Relaxed structures: BaNbP2O8

In BaNbP2O8, every Ba atom was replaced by Sr or Pb. Each began in the structure of BaNbP2O8, and the atoms and the lattice relaxed within its symmetry.

BaNbP2O8 (C2/m), relaxed in TM (VASP):
{"group": "C2/m", "cell": {"a": 8.22, "b": 5.353, "c": 7.794, "beta": 95.66}, "sites": [["Ba", "2a", 0, 0, 0], ["Nb", "2c", 0, 0, 0.5], ["O", "4i", 0.1866, 0.5, 0.1081], ["O", "4i", 0.2391, 0, 0.56], ["O", "8j", 0.0195, 0.2621, 0.3067], ["P", "4i", 0.1252, 0.5, 0.2857]]}

BaNbP2O8 (C2/m), relaxed in WC (SIESTA):
{"group": "C2/m", "cell": {"a": 8.271, "b": 5.328, "c": 7.765, "beta": 94.82}, "sites": [["Ba", "2a", 0, 0, 0], ["Nb", "2c", 0, 0, 0.5], ["O", "4i", 0.1887, 0.5, 0.1045], ["O", "4i", 0.2368, 0, 0.5601], ["O", "8j", 0.021, 0.2605, 0.3078], ["P", "4i", 0.1286, 0.5, 0.2858]]}

SrNbP2O8 (C2/m), relaxed in HISS (our DFT code):
{"group": "C2/m", "cell": {"a": 8.282, "b": 5.279, "c": 7.491, "beta": 93.02}, "sites": [["Nb", "2c", 0, 0, 0.5], ["O", "4i", 0.2037, 0.5, 0.0912], ["O", "4i", 0.2276, 0, 0.5756], ["O", "8j", 0.0372, 0.2606, 0.2991], ["P", "4i", 0.1392, 0.5, 0.2732], ["Sr", "2a", 0, 0, 0]]}

SrNbP2O8 (C2/m), relaxed in WC (SIESTA):
{"group": "C2/m", "cell": {"a": 8.124, "b": 5.33, "c": 7.42, "beta": 93.62}, "sites": [["Nb", "2c", 0, 0, 0.5], ["O", "4i", 0.2012, 0.5, 0.0904], ["O", "4i", 0.2404, 0, 0.5572], ["O", "8j", 0.021, 0.2591, 0.2962], ["P", "4i", 0.1311, 0.5, 0.2761], ["Sr", "2a", 0, 0, 0]]}

PbNbP2O8 (C2/m), relaxed in PBEsol (our DFT code):
{"group": "C2/m", "cell": {"a": 8.291, "b": 5.264, "c": 7.583, "beta": 93.25}, "sites": [["Nb", "2c", 0, 0, 0.5], ["O", "4i", 0.2013, 0.5, 0.0903], ["O", "4i", 0.2301, 0, 0.5722], ["O", "8j", 0.0336, 0.257, 0.2992], ["P", "4i", 0.1378, 0.5, 0.2734], ["Pb", "2a", 0, 0, 0]]}

PbNbP2O8 (C2/m), relaxed in TM (VASP):
{"group": "C2/m", "cell": {"a": 8.133, "b": 5.286, "c": 7.606, "beta": 94.77}, "sites": [["Nb", "2c", 0, 0, 0.5], ["O", "4i", 0.1949, 0.5, 0.0937], ["O", "4i", 0.2388, 0, 0.5651], ["O", "8j", 0.0224, 0.2579, 0.2963], ["P", "4i", 0.1288, 0.5, 0.2741], ["Pb", "2a", 0, 0, 0]]}

PbNbP2O8 (C2/m), relaxed in HISS (our DFT code):
{"group": "C2/m", "cell": {"a": 8.333, "b": 5.242, "c": 7.614, "beta": 93.0}, "sites": [["Nb", "2c", 0, 0, 0.5], ["O", "4i", 0.2021, 0.5, 0.0932], ["O", "4i", 0.2248, 0, 0.5795], ["O", "8j", 0.0398, 0.2592, 0.302], ["P", "4i", 0.141, 0.5, 0.274], ["Pb", "2a", 0, 0, 0]]}

PbNbP2O8 (C2/m), relaxed in HSE06 (our DFT code):
{"group": "C2/m", "cell": {"a": 8.377, "b": 5.26, "c": 7.652, "beta": 92.97}, "sites": [["Nb", "2c", 0, 0, 0.5], ["O", "4i", 0.2021, 0.5, 0.0931], ["O", "4i", 0.2239, 0, 0.5795], ["O", "8j", 0.0404, 0.2586, 0.3022], ["P", "4i", 0.1414, 0.5, 0.2742], ["Pb", "2a", 0, 0, 0]]}

PbNbP2O8 (C2/m), relaxed in WC (SIESTA):
{"group": "C2/m", "cell": {"a": 8.192, "b": 5.269, "c": 7.595, "beta": 94.08}, "sites": [["Nb", "2c", 0, 0, 0.5], ["O", "4i", 0.1968, 0.5, 0.0925], ["O", "4i", 0.2374, 0, 0.5626], ["O", "8j", 0.023, 0.2568, 0.2988], ["P", "4i", 0.132, 0.5, 0.2763], ["Pb", "2a", 0, 0, 0]]}

PbNbP2O8 (C2/m), held on the lattice of BaNbP2O8, relaxed in r2SCAN (our DFT code):
{"group": "C2/m", "cell": {"a": 8.418, "b": 5.32, "c": 7.859, "beta": 94.72}, "sites": [["Nb", "2c", 0, 0, 0.5], ["O", "4i", 0.1947, 0.5, 0.0998], ["O", "4i", 0.2251, 0, 0.5791], ["O", "8j", 0.0375, 0.2588, 0.3039], ["P", "4i", 0.1366, 0.5, 0.2765], ["Pb", "2a", 0, 0, 0]]}

PbNbP2O8 (C2/m), held on the lattice of BaNbP2O8, relaxed in PBEsol (our DFT code):
{"group": "C2/m", "cell": {"a": 8.41, "b": 5.324, "c": 7.76, "beta": 94.07}, "sites": [["Nb", "2c", 0, 0, 0.5], ["O", "4i", 0.1977, 0.5, 0.0957], ["O", "4i", 0.2252, 0, 0.5771], ["O", "8j", 0.0377, 0.2573, 0.3032], ["P", "4i", 0.138, 0.5, 0.2756], ["Pb", "2a", 0, 0, 0]]}

PbNbP2O8 (C2/m), held on the lattice of BaNbP2O8, relaxed in HISS (our DFT code):
{"group": "C2/m", "cell": {"a": 8.505, "b": 5.266, "c": 7.854, "beta": 94.08}, "sites": [["Nb", "2c", 0, 0, 0.5], ["O", "4i", 0.1964, 0.5, 0.1004], ["O", "4i", 0.2193, 0, 0.5848], ["O", "8j", 0.0444, 0.2592, 0.3075], ["P", "4i", 0.1419, 0.5, 0.2776], ["Pb", "2a", 0, 0, 0]]}

PbNbP2O8 (C2/m), held on the lattice of BaNbP2O8, relaxed in HSE06 (our DFT code):
{"group": "C2/m", "cell": {"a": 8.535, "b": 5.29, "c": 7.876, "beta": 94.02}, "sites": [["Nb", "2c", 0, 0, 0.5], ["O", "4i", 0.1964, 0.5, 0.0997], ["O", "4i", 0.2188, 0, 0.5845], ["O", "8j", 0.0444, 0.2587, 0.3075], ["P", "4i", 0.142, 0.5, 0.2775], ["Pb", "2a", 0, 0, 0]]}

PbNbP2O8 (C2/m), held on the lattice of BaNbP2O8, relaxed in WC (SIESTA):
{"group": "C2/m", "cell": {"a": 8.272, "b": 5.328, "c": 7.763, "beta": 94.81}, "sites": [["Nb", "2c", 0, 0, 0.5], ["O", "4i", 0.1943, 0.5, 0.0983], ["O", "4i", 0.2341, 0, 0.5655], ["O", "8j", 0.0261, 0.2565, 0.302], ["P", "4i", 0.1316, 0.5, 0.2786], ["Pb", "2a", 0, 0, 0]]}
